Relaxed structures: KH3Cu2S2O10

One point defect at a time was put into KH3Cu2S2O10: O vacancy (site 4 of 4); Cu vacancy; S interstitial. The perfect cell has 36 atoms. Its lattice was held, and the atoms relaxed.

KH3Cu2S2O10 (C2/m), spin-polarized, relaxed in r2SCAN:
{"group": "C2/m", "cell": {"a": 8.958, "b": 6.248, "c": 7.708, "beta": 118.23}, "sites": [["Cu", "4f", 0.25, 0.25, 0.5], ["H", "2c", 0, 0, 0.5], ["H", "4i", 0.202, 0, 0.7154], ["K", "2a", 0, 0, 0], ["O", "4i", 0.1531, 0, 0.5718], ["O", "4i", 0.1821, 0.5, 0.6851], ["O", "4i", 0.1862, 0.5, 0.0009], ["O", "8j", 0.031, 0.3041, 0.2699], ["S", "4i", 0.0789, 0.5, 0.7886]]}

KH3Cu2S2O10 (C2/m), spin-polarized, relaxed in PBEsol:
{"group": "C2/m", "cell": {"a": 9.003, "b": 6.275, "c": 7.677, "beta": 119.23}, "sites": [["Cu", "4f", 0.25, 0.25, 0.5], ["H", "2c", 0, 0, 0.5], ["H", "4i", 0.2085, 0, 0.7196], ["K", "2a", 0, 0, 0], ["O", "4i", 0.1545, 0, 0.5712], ["O", "4i", 0.1802, 0.5, 0.6856], ["O", "4i", 0.192, 0.5, 0.0084], ["O", "8j", 0.0308, 0.3036, 0.2652], ["S", "4i", 0.0799, 0.5, 0.7918]]}

KH3Cu2S2O10 (C2/m), spin-polarized, relaxed in HSE06:
{"group": "C2/m", "cell": {"a": 8.97, "b": 6.331, "c": 7.77, "beta": 118.19}, "sites": [["Cu", "4f", 0.25, 0.25, 0.5], ["H", "2c", 0, 0, 0.5], ["H", "4i", 0.201, 0, 0.7107], ["K", "2a", 0, 0, 0], ["O", "4i", 0.1523, 0, 0.569], ["O", "4i", 0.1808, 0.5, 0.6843], ["O", "4i", 0.1844, 0.5, 0.9955], ["O", "8j", 0.0317, 0.3078, 0.2723], ["S", "4i", 0.0777, 0.5, 0.7863]]}

A neutral O vacancy (site 4 of 4) in KH3Cu2S2O10 (C2/m), 36-atom cell, spin-polarized, relaxed in r2SCAN:
35
Lattice="0 -6.2478 0 0.7946 3.1239 6.7956 -8.9574 0 -0.0498" pbc="T T T"
K -8.87 -6.219 -0.007
O -7.385 -3.25 0
O -5.857 -0.571 0.299
S -1.491 -3.095 1.416
S -5.81 -0.191 1.723
O -5.249 -5.013 1.819
H -7.391 -3.237 1.819
O -0.686 -1.886 1.803
O -0.769 -4.334 1.868
H -2.879 0.099 1.859
O -2.809 -3.025 2.076
O -7.23 -0.104 2.249
O -7.448 -3.193 2.799
O -3.016 0.072 2.826
H -6.447 -3.151 3.211
Cu -4.211 -1.38 3.244
Cu -4.045 -4.568 3.288
Cu 0.384 -1.567 3.38
Cu 0.351 1.559 3.442
H -1.761 0.027 3.474
O -5.186 -3.005 3.719
O -0.794 0.017 3.933
O -0.856 -3.056 4.606
H -5.24 -2.989 4.688
O -5.408 0.024 4.699
O -2.951 -1.849 4.899
O -7.467 -1.263 4.887
H -0.904 -0.002 4.908
O -2.926 1.957 4.874
O -7.512 1.189 4.98
S -2.179 -3.057 5.298
S -6.726 -0.036 5.349
O -1.974 -3.096 6.74
K -3.694 0.074 6.741
O -0.84 -0.005 6.767

A neutral O vacancy (site 4 of 4) in KH3Cu2S2O10 (C2/m), 36-atom cell, spin-polarized, relaxed in PBEsol:
35
Lattice="0 -6.2753 0 0.7568 3.1376 6.6989 -9.0027 0 0.006" pbc="T T T"
O -2.787 -6.239 0.01
O -7.384 -3.259 0.109
K -8.935 0.022 0.056
O -5.815 -0.639 0.336
S -1.514 -3.116 1.376
O -0.7 -1.899 1.742
S -5.814 -0.197 1.747
O -5.256 -5.036 1.803
O -0.782 -4.363 1.812
H -7.501 -3.222 1.814
H -2.932 0.106 1.814
O -2.83 -3.043 2.054
O -7.233 -0.123 2.262
O -7.535 -3.193 2.818
O -3.052 0.081 2.803
H -6.504 -3.146 3.203
Cu -4.266 -1.355 3.22
Cu -4.066 -4.567 3.25
Cu 0.353 -1.581 3.342
H -1.8 0.019 3.42
Cu 0.324 1.567 3.399
O -5.227 -3 3.659
O -0.804 0.002 3.873
O -0.917 -3.07 4.563
H -5.254 -2.99 4.642
O -5.477 0.023 4.682
O -3.001 1.969 4.85
O -3.025 -1.851 4.865
O -7.542 -1.275 4.915
H -0.895 -0.014 4.871
O -7.591 1.194 5
S -2.239 -3.064 5.257
S -6.793 -0.037 5.353
O -0.926 -0.016 6.621
K -3.747 0.068 6.664

A neutral O vacancy (site 4 of 4) in KH3Cu2S2O10 (C2/m), 36-atom cell, spin-polarized, relaxed in HSE06:
35
Lattice="0 -6.3306 0 0.786 3.1653 6.8519 -8.97 0 -0.0375" pbc="T T T"
O -7.411 -3.28 -0.015
O -1.629 -3.158 0
K -8.874 0.01 0.003
O -5.858 -0.606 0.387
S -1.488 -3.135 1.438
H -7.411 -3.274 1.847
O -0.698 -1.93 1.84
S -5.828 -0.203 1.797
O -5.292 -5.105 1.879
O -0.767 -4.366 1.891
H -2.903 0.091 1.917
O -2.808 -3.076 2.086
O -7.258 -0.117 2.292
O -7.461 -3.235 2.825
O -3.042 0.076 2.878
H -6.481 -3.192 3.212
Cu -4.056 -4.622 3.311
Cu -4.213 -1.397 3.309
Cu 0.382 -1.584 3.408
H -1.755 0.036 3.525
Cu 0.355 1.578 3.46
O -5.177 -3.037 3.734
O -0.798 0.029 3.963
O -0.863 -3.094 4.625
H -5.243 -3.035 4.698
O -5.438 0.007 4.758
O -2.943 -1.883 4.919
O -7.497 -1.259 4.937
H -0.896 0.011 4.936
O -2.929 2.018 4.898
O -7.527 1.181 5.011
S -2.179 -3.091 5.319
S -6.756 -0.039 5.398
O -1.97 -3.119 6.752
K -3.709 0.068 6.791

A neutral Cu vacancy in KH3Cu2S2O10 (C2/m), 36-atom cell, spin-polarized, relaxed in r2SCAN:
35
Lattice="0 -6.2478 0 0.7946 3.1239 6.7956 -8.9574 0 -0.0498" pbc="T T T"
K -4.479 -3.124 -0.025
O -1.714 -2.763 0.012
O -6.043 -0.144 -0.025
K 0 0 0
S -1.491 -3.061 1.428
S -5.923 -0.043 1.42
O -0.718 -4.252 1.675
O -5.168 -5.052 1.789
O -5.082 -1.269 1.821
H -7.661 -3.334 1.934
O -0.717 -1.799 1.914
H -2.949 -0.051 1.994
O -2.788 -3.088 2.149
O -7.203 -0.082 2.1
O -7.559 -3.052 2.864
O -3.064 -0.05 2.965
H -6.596 -3.016 3.122
Cu -4.081 -1.562 3.373
Cu 0.397 -1.562 3.398
Cu -4.081 1.562 3.373
H -1.567 -0.107 3.624
O -5.099 -3.074 3.78
O -0.604 -0.072 3.882
O -0.96 -3.042 4.646
O -5.375 -0.035 4.597
H -5.214 -3.073 4.752
O -7.446 -1.325 4.832
H -0.501 0.21 4.812
O -3.081 -1.855 4.925
O -2.995 1.928 4.957
O -7.445 1.128 5.071
S -2.24 -3.081 5.326
S -6.672 -0.063 5.318
O -6.449 -0.361 6.733
O -2.119 -2.98 6.771

A neutral Cu vacancy in KH3Cu2S2O10 (C2/m), 36-atom cell, spin-polarized, relaxed in PBEsol:
35
Lattice="0 -6.2753 0 0.7568 3.1376 6.6989 -9.0027 0 0.006" pbc="T T T"
O -2.91 -6.184 0.045
O -7.269 -3.459 0.04
K -4.501 -3.138 0.003
K 0 0 0
S -1.506 -3.094 1.399
S -5.959 -0.025 1.416
O -0.739 -4.292 1.661
O -5.17 -5.059 1.775
H -7.605 -3.166 1.825
O -5.124 -1.264 1.792
O -0.722 -1.816 1.853
H -3.016 -0.027 1.959
O -2.811 -3.092 2.119
O -7.237 -0.045 2.109
O -7.58 -3.002 2.809
O -3.109 -0.032 2.95
H -6.615 -2.982 3.133
Cu 0.378 -1.569 3.349
Cu -4.123 -1.569 3.352
Cu -4.123 1.569 3.352
H -1.631 -0.155 3.572
O -5.137 -3.106 3.755
O -0.666 -0.136 3.896
O -1.009 -3.092 4.596
O -5.435 -0.045 4.585
H -5.23 -3.111 4.746
O -3.122 -1.874 4.913
O -7.524 -1.322 4.852
H -0.641 0.028 4.88
O -3.076 1.921 4.93
O -7.507 1.155 5.044
S -2.287 -3.112 5.289
S -6.74 -0.044 5.306
O -0.976 0.322 6.665
O -5.336 3.046 6.66

A neutral S interstitial in KH3Cu2S2O10 (C2/m), 36-atom cell, spin-polarized, relaxed in r2SCAN:
37
Lattice="0 -6.2478 0 0.7946 3.1239 6.7956 -8.9574 0 -0.0498" pbc="T T T"
O -6.206 -6.094 0.045
O -7.313 -3.007 -0.02
K -4.624 -3.879 0.157
S -1.471 -3.114 1.38
S -6.132 -0.046 1.484
H -2.876 0.011 1.623
O -0.652 -4.319 1.738
H -7.29 -3.058 1.806
O -0.76 -1.875 1.813
O -5.457 -1.309 1.865
O -7.502 -0.077 2.042
O -5.437 -5.135 2.096
O -2.769 -3.209 2.097
O -2.97 -0.09 2.591
O -7.406 -3.093 2.781
H -2.039 -0.085 2.996
H -6.456 -3.074 3.233
Cu -4.058 -1.639 3.175
Cu -8.49 -4.708 3.251
Cu -8.502 -1.484 3.299
Cu -4.23 1.476 3.577
O -0.645 0.039 3.776
O -5.15 -3.046 3.89
O -0.652 -2.92 4.547
O -2.77 -1.686 4.706
O -5.282 -0.097 4.711
H -0.754 0.051 4.744
H -5.288 -2.928 4.845
O -7.309 1.243 4.801
O -7.411 -1.195 4.952
S -2.765 1.574 5.152
S -1.918 -2.759 5.261
S -6.627 0.016 5.329
O -3.437 1.566 6.481
O -1.766 -2.591 6.696
O -0.854 0.062 6.735
K -8.083 3.023 6.671

A neutral S interstitial in KH3Cu2S2O10 (C2/m), 36-atom cell, spin-polarized, relaxed in PBEsol (doubtful):
37
Lattice="0 -6.2753 0 0.7568 3.1376 6.6989 -9.0027 0 0.006" pbc="T T T"
O -6.254 -6.158 0.027
O -7.336 -3.04 0.071
K -4.683 -3.885 0.18
S -1.489 -3.109 1.335
S -6.183 -0.073 1.48
O -0.654 -4.318 1.669
H -2.89 0.106 1.652
H -7.362 -3.089 1.795
O -0.774 -1.856 1.753
O -5.515 -1.343 1.866
O -7.558 -0.078 2.046
O -5.473 -5.175 2.071
O -2.785 -3.21 2.062
O -3.004 -0.023 2.632
O -7.461 -3.124 2.792
H -2.035 -0.027 3.064
Cu -8.557 -4.728 3.247
H -6.493 -3.139 3.225
Cu -4.11 -1.637 3.163
Cu -8.578 -1.485 3.294
Cu -4.231 1.44 3.503
O -0.704 0.067 3.74
O -5.131 -3.152 3.86
O -0.697 -2.914 4.5
O -2.827 -1.671 4.685
O -5.357 -0.098 4.684
H -0.76 0.06 4.73
H -5.287 -3.056 4.833
O -7.394 1.254 4.811
O -7.503 -1.199 4.939
S -2.809 1.582 5.095
S -1.964 -2.749 5.222
S -6.703 0.014 5.312
O -3.484 1.576 6.42
O -0.929 0.084 6.581
K -8.166 3.055 6.615
O -1.817 -2.612 6.67

A neutral S interstitial in KH3Cu2S2O10 (C2/m), 36-atom cell, spin-polarized, relaxed in HSE06:
37
Lattice="0 -6.3306 0 0.786 3.1653 6.8519 -8.97 0 -0.0375" pbc="T T T"
O -6.226 -6.171 0.086
K -4.634 -3.919 0.142
S -1.469 -3.148 1.417
S -6.126 -0.028 1.516
H -2.887 0.016 1.7
O -0.668 -4.351 1.787
H -7.314 -3.107 1.846
O -0.743 -1.919 1.845
O -5.436 -1.274 1.896
O -5.427 -5.191 2.097
O -2.761 -3.219 2.135
O -7.482 -0.063 2.096
O -2.976 -0.081 2.666
O -7.419 -3.141 2.818
H -2.034 -0.068 3.068
Cu -4.068 -1.655 3.229
Cu -8.509 -4.78 3.289
H -6.477 -3.128 3.253
Cu -8.53 -1.506 3.34
Cu -4.204 1.521 3.553
O -0.662 0.041 3.785
O -5.141 -3.104 3.908
O -0.678 -2.961 4.608
O -5.319 -0.081 4.722
H -0.792 0.06 4.745
O -2.791 -1.755 4.768
O -7.344 1.237 4.848
H -5.278 -3.016 4.862
O -7.431 -1.193 4.963
S -2.757 1.603 5.205
S -1.94 -2.82 5.322
S -6.651 0.013 5.351
O -3.514 1.571 6.479
O -1.791 -2.652 6.749
K -8.093 3.062 6.748
O -6.536 0.09 6.791
O -0.867 0.061 6.839
